Relaxed structures: Fm-3m MgO(100) on R-3m Sr2NI(0001)

10 cells of MgO(100) on 6 of Sr2NI(0001), with [001] along [1-210]; the film is strained by −0.6% and −4.3% in the plane and +1.7% along its normal. The learned potential PET-MAD placed the film on the substrate, for up to three pairs of terminations. DFT then relaxed up to 6 Å on each side of the interface, with the rest of the substrate held and the rest of the film rigid, and the same atoms of each slab alone.

The interface (18 I, 90 Mg, 18 N, 90 O and 36 Sr atoms), relaxed in r2SCAN+rVV10:
252
Lattice="-8.0054 0 0 -2.0014 -10.3994 0 0 0 57.6" pbc="T T F"
I -4.037 -9.261 7.287
I -6.038 -5.795 7.287
I -8.04 -2.328 7.287
Sr -4.062 -6.967 9.646
Sr -6.063 -3.501 9.646
Sr -0.059 -0.034 9.646
Sr -5.961 -10.375 9.717
Sr -7.962 -6.909 9.717
Sr -1.958 -3.442 9.717
N -6.024 -8.097 11.03
N -1.984 -8.078 10.986
N -8.026 -4.63 11.03
N -3.986 -4.611 10.986
N -2.022 -1.164 11.03
N -5.987 -1.145 10.986
Sr -8.019 -9.253 12.301
Sr -3.989 -9.236 12.327
Sr -5.991 -5.77 12.327
Sr -2.015 -5.787 12.301
Sr -7.992 -2.304 12.327
Sr -4.016 -2.32 12.301
I -8.005 -6.933 14.84
I -4.003 -6.933 14.84
I -6.004 -3.466 14.84
I -2.001 -3.466 14.84
I -4.003 0 14.84
I 0 0 14.84
Sr -6.004 -8.088 17.382
Sr -2.001 -8.088 17.382
Sr -8.005 -4.622 17.382
Sr -4.003 -4.622 17.382
Sr -6.004 -1.155 17.382
Sr -2.001 -1.155 17.382
N -8.005 -9.244 18.696
N -4.003 -9.244 18.696
N -6.004 -5.777 18.696
N -2.001 -5.777 18.696
N -8.005 -2.311 18.696
N -4.003 -2.311 18.696
Sr -8.005 -6.933 20.011
Sr -4.003 -6.933 20.011
Sr -6.004 -3.466 20.011
Sr -2.001 -3.466 20.011
Sr -4.003 0 20.011
Sr 0 0 20.011
I -6.004 -8.088 22.552
I -2.001 -8.088 22.552
I -8.005 -4.622 22.552
I -4.003 -4.622 22.552
I -6.004 -1.155 22.552
I -2.001 -1.155 22.552
Sr -4.015 -9.25 25.063
Sr -7.992 -9.239 25.084
Sr -6.016 -5.785 25.064
Sr -1.989 -5.769 25.08
Sr -8.02 -2.318 25.064
Sr -3.994 -2.304 25.086
N -9.995 -10.393 26.358
N -8.018 -6.942 26.393
N -3.989 -6.926 26.36
N -5.992 -3.458 26.367
N -2.021 -3.478 26.39
N -4.024 -0.009 26.401
Sr -5.955 -8.062 27.723
Sr -2.038 -8.112 27.654
Sr -7.96 -4.599 27.719
Sr -4.042 -4.647 27.66
Sr -6.055 -1.182 27.668
Sr -1.96 -1.127 27.716
I -3.948 -9.223 30.068
I -5.978 -5.764 30.076
I -8.017 -2.306 30.068
O -9.145 -8.911 33.299
O -5.151 -8.909 33.343
Mg -3.146 -8.912 33.331
O -7.149 -6.833 33.333
Mg -5.146 -6.83 33.344
O -3.142 -6.828 33.307
Mg -7.143 -4.751 33.349
O -1.142 -4.753 33.303
O -5.14 -4.746 33.343
O -3.144 -2.671 33.296
Mg -1.137 -2.67 33.339
Mg -7.148 -0.595 33.349
O -5.144 -0.592 33.293
O -1.141 -0.593 33.331
Mg -7.145 -8.908 33.365
Mg -9.147 -6.831 33.361
Mg -3.143 -4.752 33.361
O -7.139 -2.674 33.353
Mg -5.145 -2.674 33.366
Mg -3.14 -0.588 33.351
Mg -9.15 -8.912 35.469
O -7.149 -8.914 35.478
Mg -5.143 -8.909 35.466
O -3.141 -8.909 35.473
O -9.149 -6.831 35.475
Mg -7.144 -6.83 35.469
O -5.143 -6.83 35.479
Mg -3.145 -6.833 35.467
O -7.147 -4.753 35.481
Mg -5.145 -4.752 35.47
O -3.139 -4.75 35.476
Mg -1.139 -4.75 35.469
Mg -7.146 -2.672 35.469
O -5.139 -2.667 35.481
Mg -3.14 -2.67 35.471
O -1.144 -2.673 35.475
O -7.143 -0.588 35.475
Mg -5.144 -0.591 35.473
O -3.145 -0.594 35.474
Mg -1.141 -0.591 35.463
O -9.147 -8.91 37.609
Mg -7.146 -8.911 37.607
O -5.144 -8.911 37.607
Mg -3.143 -8.911 37.605
Mg -9.147 -6.831 37.607
O -7.146 -6.832 37.608
Mg -5.144 -6.831 37.606
O -3.143 -6.831 37.608
Mg -7.146 -4.751 37.606
O -5.144 -4.75 37.608
Mg -3.142 -4.751 37.607
O -1.141 -4.751 37.609
O -7.145 -2.67 37.608
Mg -5.144 -2.671 37.608
O -3.142 -2.671 37.609
Mg -1.141 -2.671 37.606
Mg -7.146 -0.591 37.606
O -5.144 -0.591 37.609
Mg -3.142 -0.591 37.606
O -1.141 -0.591 37.606
Mg -9.147 -8.911 39.742
O -7.145 -8.911 39.742
Mg -5.144 -8.911 39.742
O -3.143 -8.911 39.742
O -9.147 -6.831 39.742
Mg -7.145 -6.831 39.742
O -5.144 -6.831 39.742
Mg -3.143 -6.831 39.742
O -7.145 -4.751 39.742
Mg -5.144 -4.751 39.742
O -3.143 -4.751 39.742
Mg -1.141 -4.751 39.742
Mg -7.145 -2.671 39.742
O -5.144 -2.671 39.742
Mg -3.143 -2.671 39.742
O -1.141 -2.671 39.742
O -7.145 -0.591 39.742
Mg -5.144 -0.591 39.742
O -3.143 -0.591 39.742
Mg -1.141 -0.591 39.742
O -9.147 -8.911 41.87
Mg -7.145 -8.911 41.87
O -5.144 -8.911 41.87
Mg -3.143 -8.911 41.87
Mg -9.147 -6.831 41.87
O -7.145 -6.831 41.87
Mg -5.144 -6.831 41.87
O -3.143 -6.831 41.87
Mg -7.145 -4.751 41.87
O -5.144 -4.751 41.87
Mg -3.143 -4.751 41.87
O -1.141 -4.751 41.87
O -7.145 -2.671 41.87
Mg -5.144 -2.671 41.87
O -3.143 -2.671 41.87
Mg -1.141 -2.671 41.87
Mg -7.145 -0.591 41.87
O -5.144 -0.591 41.87
Mg -3.143 -0.591 41.87
O -1.141 -0.591 41.87
Mg -9.147 -8.911 43.998
O -7.145 -8.911 43.998
Mg -5.144 -8.911 43.998
O -3.143 -8.911 43.998
O -9.147 -6.831 43.998
Mg -7.145 -6.831 43.998
O -5.144 -6.831 43.998
Mg -3.143 -6.831 43.998
O -7.145 -4.751 43.998
Mg -5.144 -4.751 43.998
O -3.143 -4.751 43.998
Mg -1.141 -4.751 43.998
Mg -7.145 -2.671 43.998
O -5.144 -2.671 43.998
Mg -3.143 -2.671 43.998
O -1.141 -2.671 43.998
O -7.145 -0.591 43.998
Mg -5.144 -0.591 43.998
O -3.143 -0.591 43.998
Mg -1.141 -0.591 43.998
O -9.148 -8.912 46.109
Mg -7.146 -8.912 46.129
O -5.145 -8.912 46.109
Mg -3.143 -8.912 46.129
Mg -9.147 -6.832 46.129
O -7.146 -6.832 46.109
Mg -5.145 -6.832 46.129
O -3.144 -6.832 46.109
Mg -7.146 -4.752 46.129
O -5.145 -4.752 46.109
Mg -3.143 -4.752 46.129
O -1.142 -4.752 46.109
O -7.146 -2.672 46.109
Mg -5.145 -2.672 46.129
O -3.144 -2.672 46.109
Mg -1.142 -2.672 46.129
Mg -7.146 -0.593 46.129
O -5.145 -0.592 46.109
Mg -3.143 -0.593 46.129
O -1.142 -0.592 46.109
O -7.147 -8.913 48.232
O -3.145 -8.913 48.232
O -9.149 -6.833 48.232
O -5.146 -6.833 48.232
O -7.147 -4.753 48.232
O -3.145 -4.753 48.232
O -5.146 -2.673 48.232
O -1.143 -2.673 48.232
O -7.147 -0.594 48.232
O -3.145 -0.594 48.232
Mg -9.148 -8.912 48.252
Mg -5.146 -8.912 48.252
Mg -7.147 -6.833 48.252
Mg -3.144 -6.833 48.252
Mg -5.146 -4.753 48.252
Mg -1.143 -4.753 48.252
Mg -7.147 -2.673 48.252
Mg -3.144 -2.673 48.252
Mg -5.146 -0.593 48.252
Mg -1.143 -0.593 48.252
O -9.148 -8.914 50.382
Mg -7.147 -8.914 50.371
O -5.145 -8.914 50.382
Mg -3.144 -8.914 50.371
Mg -9.148 -6.834 50.371
O -7.147 -6.834 50.382
Mg -5.146 -6.834 50.371
O -3.144 -6.834 50.382
Mg -7.147 -4.754 50.371
O -5.145 -4.754 50.382
Mg -3.144 -4.754 50.371
O -1.143 -4.754 50.382
O -7.147 -2.674 50.382
Mg -5.146 -2.674 50.371
O -3.144 -2.674 50.382
Mg -1.143 -2.674 50.371
Mg -7.147 -0.595 50.371
O -5.145 -0.594 50.382
Mg -3.144 -0.595 50.371
O -1.143 -0.594 50.382

The strained slab of Fm-3m MgO(100) alone (90 Mg and 90 O atoms), relaxed in r2SCAN+rVV10:
180
Lattice="-8.0054 0 0 -2.0014 -10.3994 0 0 0 30.24" pbc="T T F"
O -9.149 -8.91 6.567
Mg -7.148 -8.91 6.605
O -5.147 -8.91 6.567
Mg -3.145 -8.91 6.605
Mg -9.149 -6.83 6.605
O -7.148 -6.83 6.567
Mg -5.147 -6.83 6.605
O -3.145 -6.83 6.567
Mg -7.148 -4.75 6.605
O -5.147 -4.75 6.567
Mg -3.145 -4.75 6.605
O -1.144 -4.75 6.567
O -7.148 -2.671 6.567
Mg -5.147 -2.671 6.605
O -3.145 -2.671 6.567
Mg -1.144 -2.671 6.605
Mg -7.148 -0.591 6.605
O -5.147 -0.591 6.567
Mg -3.145 -0.591 6.605
O -1.144 -0.591 6.567
Mg -9.149 -8.91 8.72
O -7.148 -8.91 8.726
Mg -5.147 -8.91 8.72
O -3.145 -8.91 8.726
O -9.149 -6.83 8.726
Mg -7.148 -6.83 8.72
O -5.147 -6.83 8.726
Mg -3.145 -6.83 8.72
O -7.148 -4.75 8.726
Mg -5.147 -4.75 8.72
O -3.145 -4.75 8.726
Mg -1.144 -4.75 8.72
Mg -7.148 -2.671 8.72
O -5.147 -2.671 8.726
Mg -3.145 -2.671 8.72
O -1.144 -2.671 8.726
O -7.148 -0.591 8.726
Mg -5.147 -0.591 8.72
O -3.145 -0.591 8.726
Mg -1.144 -0.591 8.72
O -9.149 -8.91 10.858
Mg -7.148 -8.91 10.859
O -5.147 -8.91 10.858
Mg -3.145 -8.91 10.859
Mg -9.149 -6.83 10.859
O -7.148 -6.83 10.858
Mg -5.147 -6.83 10.859
O -3.145 -6.83 10.858
Mg -7.148 -4.75 10.859
O -5.147 -4.75 10.858
Mg -3.145 -4.75 10.859
O -1.144 -4.75 10.858
O -7.148 -2.67 10.858
Mg -5.147 -2.67 10.859
O -3.145 -2.67 10.858
Mg -1.144 -2.67 10.859
Mg -7.148 -0.591 10.859
O -5.147 -0.591 10.858
Mg -3.145 -0.591 10.859
O -1.144 -0.591 10.858
Mg -9.149 -8.91 12.992
O -7.148 -8.91 12.992
Mg -5.147 -8.91 12.992
O -3.145 -8.91 12.992
O -9.149 -6.83 12.992
Mg -7.148 -6.83 12.992
O -5.147 -6.83 12.992
Mg -3.145 -6.83 12.992
O -7.148 -4.75 12.992
Mg -5.147 -4.75 12.992
O -3.145 -4.75 12.992
Mg -1.144 -4.75 12.992
Mg -7.148 -2.67 12.992
O -5.147 -2.67 12.992
Mg -3.145 -2.67 12.992
O -1.144 -2.67 12.992
O -7.148 -0.59 12.992
Mg -5.147 -0.59 12.992
O -3.145 -0.59 12.992
Mg -1.144 -0.59 12.992
O -9.149 -8.91 15.12
Mg -7.148 -8.91 15.12
O -5.147 -8.91 15.12
Mg -3.145 -8.91 15.12
Mg -9.149 -6.83 15.12
O -7.148 -6.83 15.12
Mg -5.147 -6.83 15.12
O -3.145 -6.83 15.12
Mg -7.148 -4.75 15.12
O -5.147 -4.75 15.12
Mg -3.145 -4.75 15.12
O -1.144 -4.75 15.12
O -7.148 -2.67 15.12
Mg -5.147 -2.67 15.12
O -3.145 -2.67 15.12
Mg -1.144 -2.67 15.12
Mg -7.148 -0.59 15.12
O -5.147 -0.59 15.12
Mg -3.145 -0.59 15.12
O -1.144 -0.59 15.12
Mg -9.149 -8.91 17.248
O -7.148 -8.91 17.248
Mg -5.147 -8.91 17.248
O -3.145 -8.91 17.248
O -9.149 -6.83 17.248
Mg -7.148 -6.83 17.248
O -5.147 -6.83 17.248
Mg -3.145 -6.83 17.248
O -7.148 -4.75 17.248
Mg -5.147 -4.75 17.248
O -3.145 -4.75 17.248
Mg -1.144 -4.75 17.248
Mg -7.148 -2.67 17.248
O -5.147 -2.67 17.248
Mg -3.145 -2.67 17.248
O -1.144 -2.67 17.248
O -7.148 -0.59 17.248
Mg -5.147 -0.59 17.248
O -3.145 -0.59 17.248
Mg -1.144 -0.59 17.248
O -9.15 -8.911 19.359
Mg -7.149 -8.911 19.379
O -5.148 -8.911 19.359
Mg -3.146 -8.911 19.379
Mg -9.15 -6.831 19.379
O -7.149 -6.831 19.359
Mg -5.147 -6.831 19.379
O -3.146 -6.831 19.359
Mg -7.149 -4.752 19.379
O -5.148 -4.751 19.359
Mg -3.146 -4.752 19.379
O -1.145 -4.751 19.359
O -7.149 -2.671 19.359
Mg -5.147 -2.672 19.379
O -3.146 -2.671 19.359
Mg -1.145 -2.672 19.379
Mg -7.149 -0.592 19.379
O -5.148 -0.592 19.359
Mg -3.146 -0.592 19.379
O -1.145 -0.592 19.359
Mg -9.151 -8.912 21.502
O -7.15 -8.912 21.482
Mg -5.148 -8.912 21.502
O -3.147 -8.912 21.482
O -9.151 -6.832 21.482
Mg -7.15 -6.832 21.502
O -5.149 -6.832 21.482
Mg -3.147 -6.832 21.502
O -7.15 -4.753 21.482
Mg -5.148 -4.752 21.502
O -3.147 -4.753 21.482
Mg -1.146 -4.752 21.502
Mg -7.15 -2.672 21.502
O -5.149 -2.673 21.482
Mg -3.147 -2.672 21.502
O -1.146 -2.673 21.482
O -7.15 -0.593 21.482
Mg -5.148 -0.592 21.502
O -3.147 -0.593 21.482
Mg -1.146 -0.592 21.502
O -9.151 -8.913 23.633
Mg -7.149 -8.913 23.621
O -5.148 -8.913 23.633
Mg -3.147 -8.913 23.621
Mg -9.151 -6.833 23.621
O -7.149 -6.833 23.633
Mg -5.148 -6.833 23.621
O -3.147 -6.833 23.633
Mg -7.149 -4.753 23.621
O -5.148 -4.753 23.633
Mg -3.147 -4.753 23.621
O -1.145 -4.753 23.633
O -7.149 -2.674 23.633
Mg -5.148 -2.674 23.621
O -3.147 -2.674 23.633
Mg -1.145 -2.674 23.621
Mg -7.149 -0.594 23.621
O -5.148 -0.594 23.633
Mg -3.147 -0.594 23.621
O -1.145 -0.594 23.633
